Relaxed structures from a DFT study of Mo on Rh's site at the antiphase boundary on (110) in RhAl (Pm-3m)

They can include metastable forms and reference structures, such as a clean host or a free molecule. Learned potentials proposed many of the starting structures, and made any amorphous part.

A guest at one site (Al66MoRh65), relaxed in r2SCAN:
132
Lattice="0 8.4251 0 -8.9361 0 0 -1.4894 0.828 23.3657" pbc="T T T"
Rh -8.934 1.673 0.917
Rh -5.955 1.673 0.917
Rh -2.976 1.673 0.918
Al -7.444 3.779 0.92
Al -4.466 3.779 0.92
Al -1.486 3.779 0.919
Rh -8.933 5.886 0.919
Rh -5.955 5.886 0.919
Rh -2.976 5.885 0.916
Al -7.444 7.992 0.922
Al -4.465 7.991 0.922
Al -1.487 7.991 0.922
Al -7.445 1.678 3.029
Al -4.466 1.676 3.029
Al -1.487 1.676 3.028
Rh -8.934 3.785 3.016
Rh -5.955 3.785 3.016
Rh -2.976 3.786 3.013
Al -7.445 5.891 3.031
Al -4.465 5.891 3.029
Al -1.488 5.891 3.029
Rh -8.933 7.998 3.018
Rh -5.956 7.998 3.018
Rh -2.976 7.995 3.017
Rh -8.936 1.684 5.111
Rh -5.955 1.684 5.111
Rh -2.977 1.677 5.109
Al -7.445 3.787 5.134
Al -4.458 3.786 5.129
Al -1.496 3.786 5.129
Rh -8.935 5.895 5.115
Rh -5.956 5.895 5.115
Rh -2.977 5.896 5.115
Al -7.445 8.002 5.143
Al -4.469 7.999 5.14
Al -1.485 7.999 5.141
Rh -8.946 3.771 7.188
Rh -5.946 3.772 7.188
Rh -2.978 3.775 7.198
Rh -8.939 8.011 7.208
Rh -5.952 8.01 7.207
Rh -2.977 7.994 7.204
Al -7.444 1.67 7.258
Al -4.459 1.674 7.264
Al -1.494 1.674 7.264
Al -7.445 5.901 7.26
Al -4.462 5.887 7.263
Al -1.491 5.887 7.262
Rh -2.976 1.599 9.303
Al -7.445 3.836 9.26
Rh -8.949 5.846 9.286
Rh -5.938 5.845 9.287
Rh -2.975 5.794 9.299
Rh -8.893 1.637 9.358
Rh -5.994 1.634 9.356
Al -4.471 3.729 9.39
Al -1.484 3.729 9.39
Al -7.445 7.937 9.407
Al -4.451 7.933 9.384
Al -1.504 7.933 9.384
Mo -7.446 2.421 11.501
Al -2.974 0.45 11.618
Al -2.974 4.629 11.608
Al -8.906 4.665 11.591
Al -5.978 4.663 11.592
Rh -4.5 2.563 11.692
Rh -1.45 2.564 11.692
Rh -7.443 6.786 11.702
Rh -4.451 6.757 11.698
Rh -1.502 6.757 11.699
Al -9.017 8.784 11.663
Al -5.869 8.786 11.662
Al -2.976 2.487 13.714
Al -8.931 6.695 13.731
Al -5.955 6.695 13.731
Al -2.975 6.692 13.736
Al -8.94 2.486 13.759
Al -5.944 2.486 13.759
Rh -7.442 4.569 13.778
Rh -4.461 4.586 13.788
Rh -1.486 4.585 13.788
Rh -7.442 8.826 13.803
Rh -4.449 8.804 13.813
Rh -1.498 8.805 13.813
Rh -7.442 2.479 15.893
Rh -4.46 2.482 15.888
Rh -1.487 2.482 15.889
Al -8.929 4.587 15.851
Al -5.956 4.587 15.851
Al -2.975 4.586 15.852
Rh -7.442 6.692 15.874
Rh -4.466 6.687 15.88
Rh -1.483 6.688 15.88
Al -8.931 8.799 15.861
Al -5.953 8.799 15.861
Al -2.974 8.799 15.872
Al -8.933 2.484 17.969
Al -5.953 2.484 17.969
Al -2.975 2.485 17.971
Rh -7.443 4.591 17.977
Rh -4.464 4.59 17.98
Rh -1.485 4.59 17.979
Al -8.931 6.695 17.966
Al -5.955 6.695 17.966
Al -2.975 6.694 17.966
Rh -7.443 8.8 17.981
Rh -4.464 8.8 17.982
Rh -1.485 8.799 17.982
Rh -7.443 2.488 20.079
Rh -4.465 2.488 20.079
Rh -1.486 2.488 20.079
Al -8.933 4.595 20.074
Al -5.954 4.595 20.074
Al -2.975 4.595 20.075
Rh -7.443 6.7 20.079
Rh -4.465 6.701 20.079
Rh -1.486 6.7 20.078
Al -8.932 8.807 20.077
Al -5.955 8.807 20.077
Al -2.975 8.807 20.077
Al -8.933 2.495 22.181
Al -5.955 2.495 22.181
Al -2.976 2.494 22.181
Rh -7.444 4.601 22.181
Rh -4.465 4.6 22.18
Rh -1.486 4.601 22.18
Al -8.933 6.707 22.181
Al -5.955 6.707 22.181
Al -2.975 6.707 22.181
Rh -7.444 8.813 22.182
Rh -4.465 8.814 22.181
Rh -1.486 8.813 22.181

A guest at one site (Al66MoRh65, net moment 1.7 μB), relaxed in r2SCAN:
132
Lattice="0 8.4251 0 -8.9361 0 0 -1.4894 0.828 23.3657" pbc="T T T"
Rh -8.933 1.665 0.919
Rh -5.955 1.665 0.92
Rh -2.976 1.665 0.919
Al -7.444 3.771 0.923
Al -4.465 3.771 0.923
Al -1.486 3.771 0.923
Rh -8.933 5.878 0.919
Rh -5.954 5.879 0.92
Rh -2.976 5.878 0.92
Al -7.444 7.984 0.923
Al -4.465 7.984 0.923
Al -1.486 7.984 0.923
Al -7.444 1.667 3.03
Al -4.465 1.667 3.03
Al -1.486 1.667 3.03
Rh -8.933 3.775 3.016
Rh -5.954 3.775 3.016
Rh -2.976 3.774 3.015
Al -7.444 5.879 3.031
Al -4.466 5.879 3.031
Al -1.486 5.88 3.031
Rh -8.934 7.986 3.016
Rh -5.955 7.987 3.016
Rh -2.976 7.987 3.016
Rh -8.934 1.668 5.108
Rh -5.955 1.668 5.108
Rh -2.976 1.668 5.111
Al -7.444 3.773 5.139
Al -4.465 3.773 5.138
Al -1.487 3.773 5.137
Rh -8.933 5.88 5.111
Rh -5.956 5.881 5.111
Rh -2.976 5.88 5.11
Al -7.444 7.985 5.138
Al -4.466 7.984 5.138
Al -1.486 7.985 5.138
Rh -8.935 3.764 7.192
Rh -5.953 3.765 7.192
Rh -2.976 3.767 7.194
Rh -8.933 7.978 7.191
Rh -5.955 7.978 7.192
Rh -2.976 7.975 7.194
Al -7.443 1.659 7.257
Al -4.461 1.657 7.261
Al -1.49 1.657 7.261
Al -7.444 5.87 7.268
Al -4.465 5.871 7.263
Al -1.486 5.871 7.263
Rh -8.934 1.592 9.283
Rh -5.951 1.592 9.282
Rh -2.974 1.584 9.298
Rh -8.941 5.805 9.298
Rh -5.945 5.804 9.298
Rh -2.974 5.799 9.298
Al -7.444 3.721 9.371
Al -4.466 3.71 9.378
Al -1.487 3.71 9.378
Al -7.444 7.916 9.379
Al -4.462 7.922 9.376
Al -1.491 7.923 9.376
Al -8.96 0.496 11.555
Al -5.928 0.497 11.557
Al -2.975 0.467 11.618
Al -8.93 4.682 11.6
Al -5.956 4.681 11.601
Al -2.976 4.694 11.607
Rh -7.445 2.611 11.671
Rh -4.452 2.603 11.676
Rh -1.501 2.604 11.676
Rh -7.444 6.807 11.7
Rh -4.473 6.805 11.686
Rh -1.48 6.805 11.686
Al -8.95 2.529 13.712
Al -5.938 2.527 13.712
Al -2.976 2.492 13.725
Al -2.976 6.732 13.726
Mo -7.445 8.798 13.739
Rh -7.444 4.614 13.793
Rh -4.457 4.608 13.797
Rh -1.495 4.608 13.798
Al -8.969 6.678 13.751
Al -5.919 6.679 13.751
Rh -4.457 8.826 13.796
Rh -1.493 8.826 13.796
Al -2.976 8.808 15.849
Rh -7.444 2.488 15.888
Rh -4.461 2.49 15.888
Rh -1.489 2.49 15.888
Al -8.927 4.592 15.863
Al -5.96 4.592 15.863
Al -2.975 4.592 15.861
Rh -7.443 6.682 15.91
Rh -4.454 6.693 15.897
Rh -1.496 6.694 15.898
Al -8.947 8.798 15.881
Al -5.94 8.799 15.881
Al -8.929 2.487 17.966
Al -5.958 2.487 17.966
Al -2.975 2.486 17.967
Rh -7.443 4.588 18
Rh -4.465 4.589 17.988
Rh -1.486 4.589 17.988
Al -8.931 6.695 17.971
Al -5.956 6.695 17.971
Al -2.975 6.697 17.975
Rh -7.443 8.803 17.995
Rh -4.463 8.804 17.987
Rh -1.488 8.804 17.988
Rh -7.443 2.486 20.087
Rh -4.465 2.487 20.083
Rh -1.486 2.486 20.083
Al -8.933 4.593 20.081
Al -5.954 4.593 20.081
Al -2.976 4.592 20.078
Rh -7.444 6.699 20.088
Rh -4.465 6.699 20.084
Rh -1.486 6.699 20.085
Al -8.933 8.806 20.08
Al -5.954 8.806 20.079
Al -2.976 8.806 20.081
Al -8.933 2.49 22.184
Al -5.955 2.49 22.184
Al -2.976 2.49 22.183
Rh -7.444 4.596 22.187
Rh -4.465 4.596 22.185
Rh -1.487 4.596 22.185
Al -8.933 6.703 22.185
Al -5.955 6.703 22.185
Al -2.976 6.702 22.184
Rh -7.444 8.809 22.185
Rh -4.465 8.809 22.185
Rh -1.486 8.809 22.185

A guest at one site (Al66MoRh65), relaxed in r2SCAN:
132
Lattice="0 8.4251 0 -8.9361 0 0 -1.4894 0.828 23.3657" pbc="T T T"
Rh -8.934 1.667 0.921
Rh -5.954 1.667 0.923
Rh -2.975 1.667 0.921
Al -7.444 3.773 0.926
Al -4.465 3.772 0.926
Al -1.486 3.772 0.924
Rh -8.934 5.88 0.922
Rh -5.954 5.88 0.927
Rh -2.975 5.88 0.923
Al -7.444 7.986 0.926
Al -4.465 7.986 0.925
Al -1.486 7.986 0.924
Al -7.444 1.666 3.033
Al -4.466 1.666 3.033
Al -1.487 1.666 3.033
Rh -8.934 3.773 3.018
Rh -5.955 3.772 3.02
Rh -2.976 3.773 3.018
Al -7.444 5.878 3.034
Al -4.466 5.878 3.034
Al -1.486 5.878 3.034
Rh -8.934 7.986 3.018
Rh -5.955 7.987 3.02
Rh -2.976 7.986 3.019
Rh -8.935 1.664 5.112
Rh -5.955 1.664 5.113
Rh -2.977 1.664 5.113
Al -7.444 3.768 5.142
Al -4.466 3.768 5.142
Al -1.487 3.768 5.142
Rh -8.934 5.877 5.113
Rh -5.955 5.877 5.113
Rh -2.977 5.876 5.113
Al -7.444 7.981 5.141
Al -4.465 7.981 5.142
Al -1.487 7.981 5.141
Rh -8.934 3.757 7.195
Rh -5.955 3.757 7.195
Rh -2.976 3.756 7.199
Rh -8.934 7.97 7.195
Rh -5.955 7.97 7.195
Rh -2.976 7.971 7.197
Al -7.444 1.651 7.265
Al -4.464 1.65 7.269
Al -1.488 1.651 7.268
Al -7.444 5.862 7.267
Al -4.463 5.863 7.265
Al -1.488 5.863 7.265
Rh -8.934 1.576 9.294
Rh -5.954 1.577 9.294
Rh -2.975 1.575 9.304
Rh -8.939 5.784 9.293
Rh -5.948 5.784 9.292
Rh -2.975 5.786 9.298
Al -7.444 3.7 9.384
Al -4.466 3.696 9.388
Al -1.487 3.696 9.388
Al -7.445 7.91 9.373
Al -4.467 7.911 9.383
Al -1.487 7.911 9.384
Al -8.928 0.46 11.602
Al -5.96 0.46 11.601
Al -2.976 0.461 11.61
Al -8.931 4.674 11.605
Al -5.956 4.674 11.605
Al -2.976 4.672 11.608
Rh -7.446 6.788 11.647
Rh -7.443 2.584 11.672
Rh -4.466 2.581 11.692
Rh -1.487 2.581 11.69
Rh -4.466 6.795 11.679
Rh -1.488 6.796 11.679
Al -8.932 2.511 13.72
Al -5.958 2.511 13.723
Al -2.976 2.509 13.736
Rh -7.444 4.654 13.746
Al -8.927 6.722 13.711
Al -5.962 6.722 13.71
Al -2.977 6.722 13.724
Rh -7.444 8.791 13.746
Rh -4.46 4.624 13.783
Rh -1.493 4.624 13.782
Rh -4.461 8.819 13.783
Rh -1.492 8.818 13.783
Mo -7.443 2.495 15.864
Rh -4.433 2.495 15.878
Rh -1.517 2.495 15.876
Al -8.928 4.606 15.851
Al -5.959 4.606 15.851
Al -2.975 4.597 15.853
Rh -7.443 6.711 15.876
Rh -4.468 6.708 15.88
Rh -1.482 6.708 15.88
Al -8.931 8.815 15.852
Al -5.956 8.814 15.853
Al -2.975 8.823 15.854
Al -8.926 2.495 17.96
Al -5.958 2.495 17.964
Al -2.975 2.495 17.953
Rh -7.443 4.639 18.026
Rh -4.458 4.606 17.988
Rh -1.49 4.606 17.988
Al -8.926 6.708 17.972
Al -5.959 6.708 17.972
Al -2.974 6.707 17.963
Rh -7.443 8.775 18.024
Rh -4.458 8.805 17.99
Rh -1.491 8.806 17.99
Rh -7.443 2.494 20.098
Rh -4.465 2.494 20.079
Rh -1.484 2.494 20.079
Al -8.93 4.603 20.079
Al -5.956 4.603 20.079
Al -2.974 4.6 20.073
Rh -7.443 6.708 20.119
Rh -4.462 6.706 20.089
Rh -1.487 6.706 20.089
Al -8.93 8.811 20.079
Al -5.956 8.811 20.079
Al -2.974 8.813 20.074
Al -8.932 2.495 22.183
Al -5.954 2.495 22.183
Al -2.975 2.495 22.179
Rh -7.443 4.599 22.195
Rh -4.463 4.6 22.187
Rh -1.487 4.6 22.187
Al -8.933 6.707 22.19
Al -5.953 6.707 22.189
Al -2.975 6.707 22.183
Rh -7.443 8.815 22.196
Rh -4.464 8.814 22.187
Rh -1.487 8.814 22.187

A guest at one site (Al66MoRh65), relaxed in r2SCAN:
132
Lattice="0 8.4251 0 -8.9361 0 0 -1.4894 0.828 23.3657" pbc="T T T"
Rh -8.931 1.667 0.918
Rh -5.955 1.667 0.938
Rh -2.977 1.667 0.917
Al -7.441 3.775 0.927
Al -4.468 3.775 0.927
Al -1.486 3.772 0.922
Rh -8.935 5.879 0.931
Rh -2.973 5.879 0.931
Al -7.441 7.983 0.927
Al -4.468 7.983 0.927
Al -1.486 7.985 0.922
Rh -5.954 5.879 0.962
Al -7.444 1.665 3.035
Al -4.466 1.665 3.035
Al -1.487 1.665 3.03
Rh -8.935 3.771 3.023
Rh -5.955 3.771 3.032
Rh -2.975 3.771 3.023
Al -7.445 5.878 3.042
Al -4.465 5.878 3.041
Al -1.487 5.878 3.036
Rh -8.935 7.986 3.023
Rh -5.955 7.987 3.032
Rh -2.975 7.986 3.023
Rh -8.935 1.663 5.117
Rh -5.956 1.663 5.12
Rh -2.976 1.663 5.117
Al -7.444 3.767 5.147
Al -4.466 3.767 5.146
Al -1.487 3.767 5.144
Rh -8.935 5.876 5.118
Rh -5.955 5.875 5.123
Rh -2.976 5.876 5.119
Al -7.444 7.981 5.146
Al -4.466 7.981 5.146
Al -1.487 7.981 5.144
Rh -8.934 3.757 7.201
Rh -5.955 3.756 7.203
Rh -2.976 3.757 7.201
Rh -8.934 7.969 7.201
Rh -5.955 7.97 7.203
Rh -2.976 7.969 7.201
Al -7.444 1.65 7.272
Al -1.487 1.65 7.27
Al -4.466 1.65 7.271
Al -7.443 5.862 7.272
Al -4.466 5.862 7.272
Al -1.486 5.862 7.272
Rh -8.935 1.575 9.302
Rh -5.952 1.575 9.303
Rh -2.975 1.575 9.301
Rh -8.932 5.787 9.302
Rh -5.953 5.788 9.303
Rh -2.975 5.788 9.302
Al -7.444 3.697 9.386
Al -4.466 3.697 9.387
Al -1.487 3.698 9.387
Al -7.444 7.912 9.386
Al -4.465 7.91 9.387
Al -1.487 7.91 9.387
Al -8.932 0.462 11.605
Al -5.954 0.462 11.605
Al -2.976 0.463 11.606
Al -8.932 4.673 11.605
Al -5.955 4.674 11.605
Al -2.976 4.674 11.607
Rh -7.444 2.582 11.684
Rh -4.465 2.584 11.69
Rh -1.489 2.585 11.689
Rh -7.446 6.796 11.681
Rh -4.464 6.797 11.687
Rh -1.489 6.797 11.688
Al -8.933 2.51 13.721
Al -5.955 2.51 13.721
Al -2.976 2.51 13.727
Al -8.933 6.722 13.716
Al -5.956 6.722 13.715
Al -2.976 6.723 13.722
Rh -7.443 4.612 13.777
Rh -4.464 4.614 13.789
Rh -1.487 4.614 13.789
Rh -7.444 8.831 13.778
Rh -4.463 8.829 13.789
Rh -1.487 8.829 13.788
Al -8.929 4.608 15.846
Al -5.958 4.607 15.846
Rh -7.443 6.709 15.835
Al -8.929 8.815 15.846
Al -5.958 8.815 15.846
Rh -7.442 2.497 15.86
Rh -4.466 2.497 15.881
Rh -1.483 2.497 15.88
Al -2.975 4.604 15.852
Rh -4.462 6.709 15.867
Rh -1.489 6.709 15.868
Al -2.975 8.818 15.851
Rh -7.443 4.64 17.926
Al -8.926 6.707 17.949
Al -5.96 6.707 17.949
Rh -7.443 8.772 17.927
Al -8.925 2.494 17.967
Al -5.963 2.495 17.97
Al -2.975 2.495 17.972
Rh -4.459 4.609 17.967
Rh -1.491 4.609 17.967
Al -2.976 6.707 17.961
Rh -4.459 8.804 17.967
Rh -1.491 8.804 17.966
Mo -7.443 2.494 20.077
Rh -4.427 2.493 20.077
Rh -1.523 2.493 20.075
Al -8.925 4.595 20.072
Al -5.962 4.595 20.073
Al -2.975 4.594 20.073
Rh -7.443 6.706 20.076
Rh -4.469 6.706 20.077
Rh -1.481 6.706 20.076
Al -8.925 8.818 20.072
Al -5.962 8.817 20.073
Al -2.975 8.819 20.072
Al -8.924 2.494 22.173
Al -5.961 2.494 22.176
Al -2.975 2.494 22.17
Rh -7.444 4.644 22.231
Rh -4.459 4.609 22.191
Rh -1.491 4.609 22.192
Al -8.928 6.707 22.191
Al -5.959 6.707 22.191
Al -2.975 6.707 22.18
Rh -7.444 8.771 22.231
Rh -4.459 8.804 22.191
Rh -1.491 8.805 22.191

A guest at one site (Al66MoRh65), relaxed in r2SCAN:
132
Lattice="0 8.4251 0 -8.9361 0 0 -1.4894 0.828 23.3657" pbc="T T T"
Rh -8.939 1.675 0.929
Rh -2.97 1.676 0.929
Al -7.438 3.773 0.934
Al -4.471 3.773 0.934
Al -1.486 3.773 0.923
Rh -8.939 5.871 0.929
Rh -2.97 5.87 0.929
Al -7.435 7.985 0.914
Al -4.473 7.986 0.917
Al -1.486 7.985 0.912
Rh -5.955 1.709 0.968
Rh -5.955 5.838 0.969
Al -7.441 1.668 3.038
Al -4.469 1.668 3.038
Al -1.487 1.665 3.033
Rh -8.936 3.773 3.03
Rh -2.973 3.773 3.03
Al -7.441 5.876 3.038
Al -4.469 5.875 3.038
Al -1.487 5.878 3.033
Rh -8.932 7.985 3.017
Rh -5.955 7.985 3.037
Rh -2.978 7.985 3.016
Rh -5.955 3.772 3.061
Rh -8.935 1.662 5.12
Rh -5.956 1.661 5.13
Rh -2.976 1.662 5.12
Al -1.487 3.768 5.146
Rh -8.935 5.877 5.12
Rh -5.955 5.878 5.13
Rh -2.976 5.877 5.12
Al -7.444 7.98 5.146
Al -4.466 7.98 5.146
Al -1.487 7.98 5.14
Al -7.444 3.768 5.152
Al -4.466 3.768 5.151
Rh -8.935 3.757 7.204
Rh -5.955 3.757 7.209
Rh -2.976 3.757 7.204
Rh -8.935 7.97 7.202
Rh -5.955 7.97 7.206
Rh -2.975 7.97 7.203
Al -7.443 1.649 7.274
Al -4.466 1.649 7.274
Al -1.487 1.649 7.272
Al -7.443 5.863 7.274
Al -4.466 5.863 7.274
Al -1.486 5.863 7.271
Rh -8.933 1.575 9.304
Rh -5.953 1.576 9.307
Rh -2.975 1.575 9.304
Rh -8.934 5.788 9.304
Rh -5.953 5.789 9.307
Rh -2.974 5.788 9.304
Al -7.444 3.699 9.388
Al -4.466 3.698 9.388
Al -1.487 3.697 9.388
Al -7.444 7.911 9.387
Al -4.466 7.911 9.388
Al -1.487 7.91 9.388
Al -8.932 0.462 11.607
Al -5.955 0.462 11.607
Al -2.975 0.462 11.607
Al -8.932 4.675 11.606
Al -5.954 4.674 11.607
Al -2.975 4.675 11.606
Rh -7.445 2.584 11.688
Rh -4.465 2.584 11.691
Rh -1.488 2.585 11.691
Rh -7.445 6.796 11.687
Rh -4.465 6.797 11.691
Rh -1.487 6.797 11.691
Al -8.932 2.509 13.721
Al -5.955 2.509 13.72
Al -2.976 2.509 13.723
Al -8.932 6.723 13.721
Al -5.955 6.723 13.72
Al -2.975 6.723 13.723
Rh -7.443 4.616 13.786
Rh -4.464 4.616 13.791
Rh -1.486 4.615 13.79
Rh -7.443 8.827 13.788
Rh -4.463 8.828 13.792
Rh -1.487 8.828 13.792
Al -8.933 4.605 15.843
Al -5.954 4.605 15.843
Al -2.975 4.605 15.849
Al -8.932 8.817 15.849
Al -5.954 8.817 15.848
Rh -7.443 2.494 15.864
Rh -4.463 2.495 15.874
Rh -1.486 2.496 15.875
Rh -7.443 6.712 15.865
Rh -4.463 6.711 15.875
Rh -1.486 6.711 15.874
Al -2.975 8.817 15.854
Rh -7.444 4.6 17.934
Al -8.929 2.497 17.956
Al -5.957 2.497 17.956
Al -2.976 2.494 17.962
Rh -4.462 4.6 17.965
Rh -1.489 4.6 17.965
Al -8.93 6.705 17.957
Al -5.957 6.705 17.957
Al -2.975 6.707 17.962
Rh -7.443 8.812 17.957
Rh -4.466 8.813 17.978
Rh -1.484 8.813 17.978
Rh -7.444 2.534 20.026
Rh -7.443 6.664 20.026
Rh -4.46 2.502 20.066
Rh -1.492 2.502 20.065
Al -8.927 4.6 20.061
Al -5.96 4.6 20.061
Al -2.976 4.6 20.072
Rh -4.46 6.697 20.065
Rh -1.492 6.696 20.065
Al -8.925 8.812 20.077
Al -5.963 8.812 20.08
Al -2.976 8.812 20.083
Al -8.925 2.489 22.18
Al -5.962 2.489 22.181
Al -2.976 2.488 22.18
Rh -7.444 4.6 22.18
Rh -4.47 4.6 22.18
Rh -1.482 4.6 22.18
Al -8.925 6.712 22.18
Al -5.962 6.712 22.18
Al -2.976 6.713 22.18
Mo -7.444 8.813 22.18
Rh -4.427 8.813 22.181
Rh -1.524 8.813 22.179
